Relaxed surfaces of SbTeSe (C2/m)

Miller indices refer to the conventional cell with roughly a = 14.2 Å, b = 4.2 Å, c = 7.0 Å, beta = 114.3°. A slab's termination, or an adsorbate's site, needn't be the most stable one. Unless it was free, the lattice is the bulk crystal's, which may come from another functional.

A (20-1) slab (6 Sb, 6 Se and 6 Te atoms), relaxed in r2SCAN+D4:
18
Lattice="4.1942 0 0 2.0971 7.5244 0 0 0 28.6147" pbc="T T F"
Sb 4.194 0.717 7.147
Te 2.097 2.932 7.164
Se 4.194 6.177 7.181
Se 4.194 0.62 9.697
Sb 4.194 6.114 9.722
Te 2.097 3.866 9.754
Se 4.194 2.78 13.031
Sb 2.097 4.824 13.031
Te 4.194 7.05 12.997
Te 2.097 0.475 15.618
Sb 4.194 2.7 15.584
Se 2.097 4.744 15.583
Sb 2.097 1.411 18.893
Te 4.194 3.658 18.861
Se 2.097 6.904 18.918
Se 2.097 1.348 21.433
Te 4.194 4.592 21.451
Sb 2.097 6.807 21.468

A (111) slab (10 Sb, 10 Se and 10 Te atoms), relaxed in r2SCAN+D4:
30
Lattice="7.4502 0 0 1.5368 7.8249 0 0 0 27.7461" pbc="T T F"
Se 4.531 7.115 7.164
Te 4.416 3.139 7.26
Te 6.928 4.209 7.547
Sb 1.498 1.435 7.65
Sb 2.795 5.407 7.833
Se 6.751 0.17 8.021
Se 1.855 1.744 10.257
Sb 7.42 4.325 10.406
Sb 7.191 0.319 10.74
Te 3.158 5.535 10.715
Te 5.702 6.691 10.78
Se 5.595 2.648 11.068
Se 8.108 4.42 13.483
Te 0.493 0.364 13.751
Sb 6.418 6.663 13.819
Sb 6.131 2.872 13.928
Te 3.069 1.346 13.995
Se 4.442 5.115 14.263
Se 6.955 6.887 16.678
Sb 3.822 1.39 17.006
Te 6.847 2.844 16.966
Te 1.942 4 17.031
Sb 5.13 5.21 17.341
Se 3.244 7.791 17.489
Se 4.262 1.54 19.725
Sb 2.304 4.128 19.913
Sb 2.065 0.275 20.097
Te 5.622 5.326 20.199
Te 8.133 6.396 20.486
Se 0.569 2.42 20.582

A (11-3) slab (12 Sb, 12 Se and 12 Te atoms), relaxed in r2SCAN+D4 with the first 14 atoms held:
36
Lattice="7.4502 0 0 -1.1911 12.8508 0 0 0 25.8903" pbc="T T F"
Sb 4.859 5.709 11
Sb 1.044 11.949 11.03
Se 5.387 2.856 11.34
Te 1.659 8.987 11.516
Te 5.425 12.202 12.444
Se 2.888 5.483 12.62
Sb 6.039 9.241 12.93
Sb 3.416 2.63 12.96
Se 6.567 6.388 13.27
Te 2.839 12.519 13.446
Te 0.346 2.883 14.374
Se 4.069 9.014 14.55
Sb 4.596 6.161 14.89
Sb -0.23 12.772 14.86
Sb 1.854 11.226 7.407
Te 6.301 4.903 7.466
Se 2.221 8.69 7.474
Te 3.551 5.123 8.361
Se -0.384 11.278 8.665
Sb 3.961 2.275 9.193
Sb 0.185 8.35 9.165
Te 0.524 5.429 9.601
Se 3.201 12.008 9.554
Se 1.783 1.912 10.474
Te 4.52 8.642 10.472
Te 4.935 3.229 15.418
Se 0.221 9.958 15.417
Te 1.481 6.441 16.289
Se 5.063 12.713 16.337
Sb 1.819 3.52 16.725
Sb 5.494 9.596 16.698
Se 2.389 0.592 17.225
Te 5.905 6.747 17.53
Se -0.216 3.181 18.416
Te 3.154 6.967 18.424
Sb 0.151 0.644 18.484

A (310) slab (10 Sb, 10 Se and 10 Te atoms), relaxed in r2SCAN+D4:
30
Lattice="6.7823 0 0 -2.985 9.0431 0 0 0 27.8232" pbc="T T F"
Te 4.674 3.976 7.042
Sb 3.807 1.327 7.462
Se -0.402 7.289 7.65
Se 1.424 1.942 8.067
Te 2.933 5.41 8.579
Sb -2.415 8.521 8.594
Te 4.79 0.977 10.171
Sb 0.575 7.068 10.229
Se -0.476 4.458 10.594
Se -1.623 8.153 11.099
Sb 3.964 5.225 11.312
Te 2.92 2.479 11.614
Te 1.672 7.111 13.14
Sb 0.511 4.257 13.32
Se -0.456 1.58 13.62
Se 5.066 5.124 14.203
Sb 4.099 2.447 14.503
Te -0.047 8.636 14.684
Te 1.69 4.225 16.209
Sb 0.646 1.479 16.511
Se 3.247 7.594 16.725
Se 5.086 2.246 17.229
Sb 1.05 8.679 17.594
Te -0.18 5.728 17.652
Te 1.677 1.294 19.244
Sb 4.04 7.226 19.229
Se 3.186 4.762 19.756
Se 2.027 8.458 20.173
Sb 0.802 5.377 20.361
Te -0.065 2.729 20.781

A (30-1) slab (10 Sb, 10 Se and 10 Te atoms), relaxed in r2SCAN+D4:
30
Lattice="4.1942 0 0 0 19.3775 0 0 0 26.4051" pbc="T T F"
Se 0 13.085 7.166
Sb 2.097 15.088 7.719
Te 0 17.267 8.342
Te 2.097 10.288 9.151
Se 2.097 1.034 9.454
Sb 0 12.329 9.601
Sb 0 3 10.137
Se 2.097 14.349 10.143
Te 2.097 5.118 10.853
Te 0 17.365 11.086
Se 0 8.17 11.583
Sb 2.097 0.098 11.816
Sb 2.097 9.931 12.184
Se 0 2.039 12.497
Te 0 12.191 12.778
Te 2.097 5.046 13.627
Se 2.097 15.198 13.908
Sb 0 7.306 14.221
Sb 0 17.139 14.589
Se 2.097 9.067 14.822
Te 2.097 19.25 15.319
Te 0 12.118 15.552
Se 0 2.887 16.262
Sb 2.097 14.237 16.268
Sb 2.097 4.908 16.804
Se 0 16.203 16.951
Te 0 6.949 17.254
Te 2.097 19.348 18.063
Sb 0 2.149 18.686
Se 2.097 4.152 19.239

A (11-2) slab (10 Sb, 10 Se and 10 Te atoms), relaxed in r2SCAN+D4:
30
Lattice="7.4502 0 0 -2.3716 9.5169 0 0 0 26.4906" pbc="T T F"
Se 0.493 5.04 7.148
Te 1.879 1.501 7.439
Sb 0.224 7.663 7.551
Te 6.786 1.466 8.429
Sb 6.347 4.224 8.912
Se -1.861 7.465 8.993
Se 1.78 8.07 9.672
Sb 3.541 1.645 9.799
Te 3.045 4.55 10.088
Sb -0.27 7.741 11.248
Te 0.523 4.593 11.279
Se 1.703 0.985 11.466
Se 5.417 1.789 12.376
Sb 4.855 4.542 12.633
Te 4.269 7.567 12.801
Te 1.634 7.767 13.69
Sb 3.42 1.275 13.858
Se 2.858 4.028 14.114
Se -0.879 4.832 15.024
Te 0.302 1.224 15.212
Sb -1.277 7.593 15.242
Te 5.229 1.267 16.403
Sb 4.733 4.172 16.692
Se 4.123 7.264 16.819
Se 0.313 7.869 17.498
Sb 1.927 1.593 17.578
Te 1.488 4.351 18.062
Sb -1.772 7.671 18.939
Te -1.055 4.316 19.052
Se 0.331 0.777 19.343

A (40-1) slab (10 Sb, 10 Se and 10 Te atoms), relaxed in r2SCAN+D4:
30
Lattice="4.1942 0 0 2.0971 12.4148 0 0 0 31.6548" pbc="T T F"
Se 2.096 8.074 7.228
Sb 4.193 9.923 8.15
Te 4.193 4.935 8.661
Te 2.096 11.936 9.18
Sb 2.096 6.856 9.479
Se 4.193 8.733 10.393
Se 2.097 2.364 10.764
Sb 4.193 4.093 11.654
Te 2.097 11.525 11.902
Te 2.096 6.171 12.597
Sb 2.097 1.077 13.04
Se 4.193 2.751 14
Se 4.195 8.882 14.23
Sb 2.098 10.661 15.246
Te 2.097 5.557 15.36
Te 2.097 0.223 16.295
Sb 4.194 7.534 16.409
Se 2.097 9.312 17.425
Se 4.195 3.029 17.654
Sb 2.098 4.702 18.615
Te 4.195 12.024 19.058
Te 4.195 6.669 19.753
Sb 4.195 1.687 20
Se 2.098 3.415 20.891
Se 2.098 9.461 21.262
Sb 4.195 11.339 22.176
Te 4.195 6.258 22.474
Te 4.195 0.845 22.994
Sb 2.098 8.272 23.505
Se 4.195 10.121 24.427
